Relaxed point defects in AlSbZnTe (Pmn21)

Each is one defect in a periodic cell, named by the atoms that it adds and removes. Nearby atoms may have rearranged, and its site needn't be the most stable one. Unless it was free, the lattice is the bulk crystal's, which may come from another functional.

Sb in place of one Te atom (Al24Sb25Te23Zn24, charge -1), relaxed in r2SCAN+rVV10:
96
Lattice="0 8.6579 -12.2254 0 -8.6579 -12.2254 -12.994 8.6579 0" pbc="T T T"
Sb -2.178 1.13 -22.913
Te -6.501 5.375 -22.845
Al -10.84 7.623 -21.382
Zn -6.49 3.178 -21.33
Zn -2.075 3.18 -21.286
Sb -8.665 7.554 -19.861
Sb -0.001 -1.105 -19.844
Te -8.671 3.282 -19.792
Te -4.331 3.277 -19.803
Sb -12.99 11.952 -19.791
Al 0 1.112 -18.362
Zn -0.004 -3.173 -18.292
Al -4.322 1.064 -18.325
Zn -8.669 5.485 -18.288
Zn -4.324 5.462 -18.287
Al -8.673 9.723 -18.325
Sb -6.498 1.114 -16.811
Sb -2.158 1.1 -16.804
Sb -10.837 9.759 -16.803
Te -2.168 -3.277 -16.732
Te -10.833 5.38 -16.731
Te -6.502 5.381 -16.74
Te -2.167 5.39 -16.729
Al -6.497 -1.049 -15.277
Al -2.17 -1.046 -15.265
Al -10.824 7.612 -15.265
Al -6.497 7.61 -15.277
Al -2.17 7.6 -15.265
Zn -10.825 3.182 -15.228
Zn -6.492 3.181 -15.233
Zn -2.165 3.179 -15.247
Zn -10.822 11.838 -15.248
Sb -8.656 -1.111 -13.748
Sb -4.339 -1.112 -13.748
Sb 0 -1.117 -13.743
Te -12.991 3.282 -13.673
Te -8.656 3.28 -13.677
Te -4.327 3.277 -13.677
Sb -8.656 7.546 -13.747
Sb -4.339 7.548 -13.747
Sb 0 7.552 -13.741
Te -12.991 11.939 -13.684
Te -8.661 11.934 -13.677
Al -0.001 -7.606 -12.195
Zn -4.326 -3.171 -12.168
Zn -0.004 -3.176 -12.154
Al -8.664 1.046 -12.211
Al -4.328 1.05 -12.21
Al 0 1.055 -12.218
Zn -8.674 5.486 -12.17
Zn -4.339 5.478 -12.172
Zn -0.005 5.478 -12.174
Al -8.667 9.708 -12.21
Al -4.331 9.705 -12.211
Zn -8.665 14.136 -12.172
Sb -10.817 1.131 -10.688
Sb -6.494 1.113 -10.688
Sb -2.161 1.11 -10.687
Sb -10.834 9.768 -10.687
Sb -6.501 9.771 -10.688
Te -2.18 -3.284 -10.623
Te -10.819 5.375 -10.626
Te -6.5 5.374 -10.618
Te -2.171 5.387 -10.621
Te -10.831 14.045 -10.621
Al -6.496 -1.052 -9.153
Al -2.152 -1.062 -9.155
Al -10.843 7.596 -9.155
Al -6.498 7.606 -9.154
Al -2.155 7.623 -9.156
Zn -10.91 3.182 -9.062
Zn -6.496 3.176 -9.103
Zn -2.153 3.184 -9.121
Zn -10.831 11.843 -9.121
Sb -4.328 -1.118 -7.634
Sb -0.001 -1.118 -7.613
Te -8.657 3.279 -7.577
Te -4.317 3.281 -7.566
Sb -8.667 7.543 -7.636
Sb -4.33 7.553 -7.635
Te -12.991 11.94 -7.56
Zn -0.007 -3.259 -6.106
Al -4.327 1.049 -6.103
Al 0 1.05 -6.108
Zn -8.679 5.466 -6.063
Zn -4.335 5.484 -6.063
Al -8.667 9.708 -6.103
Sb -6.496 1.115 -4.586
Sb -2.164 1.11 -4.573
Sb -10.83 9.768 -4.573
Te -10.835 5.392 -4.506
Te -6.5 5.381 -4.515
Zn -6.492 3.182 -3.007
Zn -2.161 3.182 -3.003
Al -10.825 7.6 -3.04
Te -4.331 3.282 -1.451

Zn in place of one Al atom (Al23Sb24Te24Zn25, charge -1), relaxed in r2SCAN+rVV10:
96
Lattice="0 8.6579 -12.2254 0 -8.6579 -12.2254 -12.994 8.6579 0" pbc="T T T"
Sb -2.128 1.114 -22.958
Te -6.501 5.381 -22.866
Zn -2.176 3.143 -21.372
Zn -6.493 3.181 -21.357
Al -10.82 7.644 -21.409
Sb 0 -1.102 -19.885
Sb -8.659 7.548 -19.874
Te -8.662 3.285 -19.802
Te -4.338 3.285 -19.799
Te -0.001 3.277 -19.815
Zn -0.005 -3.162 -18.303
Al -4.334 1.054 -18.341
Al -0.001 1.054 -18.348
Zn -8.664 5.488 -18.297
Zn -4.343 5.478 -18.298
Al -8.66 9.713 -18.341
Te -2.173 -3.278 -16.752
Sb -6.499 1.116 -16.817
Sb -2.165 1.115 -16.819
Te -10.829 5.382 -16.754
Te -2.176 5.38 -16.757
Sb -10.829 9.773 -16.819
Te -6.502 5.386 -16.737
Al -2.163 -1.051 -15.286
Al -6.504 -1.042 -15.272
Al -10.832 7.608 -15.287
Al -6.491 7.616 -15.272
Al -2.137 7.6 -15.271
Zn -10.863 3.19 -15.223
Zn -6.502 3.181 -15.235
Zn -2.158 3.187 -15.247
Zn -10.828 11.845 -15.248
Sb -8.673 -1.098 -13.758
Sb -4.329 -1.111 -13.759
Sb -0.001 -1.107 -13.756
Sb -8.667 7.547 -13.759
Sb -4.322 7.563 -13.76
Te 0 -5.376 -13.691
Te -8.669 3.272 -13.691
Te -4.326 3.285 -13.691
Te -12.99 11.944 -13.691
Te -8.663 11.94 -13.692
Zn -4.327 -3.188 -12.188
Zn -0.005 -3.207 -12.219
Zn -12.991 1.058 -12.235
Al -8.684 1.054 -12.194
Al -4.324 1.055 -12.227
Al 0 1.059 -12.234
Zn -8.676 5.47 -12.188
Zn -4.32 5.496 -12.188
Zn -0.005 5.517 -12.22
Al -8.669 9.712 -12.226
Al -4.309 9.713 -12.194
Zn -8.68 14.149 -12.188
Sb -10.863 1.113 -10.731
Sb -6.49 1.115 -10.708
Sb -2.161 1.117 -10.7
Sb -10.833 9.774 -10.7
Sb -6.503 9.773 -10.708
Te -2.162 -3.286 -10.635
Te -10.839 5.371 -10.636
Te -6.497 5.381 -10.642
Te -2.16 5.395 -10.632
Te -10.84 14.051 -10.634
Al -2.162 -1.058 -9.175
Al -6.495 -1.047 -9.172
Al -10.832 7.599 -9.175
Al -6.499 7.611 -9.173
Al -2.174 7.647 -9.184
Zn -10.818 3.142 -9.145
Zn -6.495 3.181 -9.132
Zn -2.159 3.196 -9.134
Zn -10.826 11.853 -9.134
Sb -4.33 -1.11 -7.648
Sb -0.001 -1.109 -7.642
Te -8.654 3.284 -7.576
Te -4.328 3.285 -7.577
Sb -8.665 7.547 -7.648
Sb -4.336 7.548 -7.649
Te -12.991 11.941 -7.573
Zn -0.006 -3.189 -6.078
Al -4.324 1.055 -6.111
Al 0.001 1.056 -6.103
Zn -8.664 5.478 -6.073
Zn -4.34 5.487 -6.071
Al -8.671 9.712 -6.111
Sb -6.495 1.116 -4.591
Sb -2.166 1.113 -4.582
Sb -10.828 9.775 -4.58
Te -10.828 5.381 -4.531
Te -6.501 5.386 -4.513
Zn -6.484 3.182 -3.01
Zn -2.128 3.185 -3
Al -10.857 7.602 -3.045
Sb 0 -1.067 -1.522
Te -4.32 3.272 -1.465
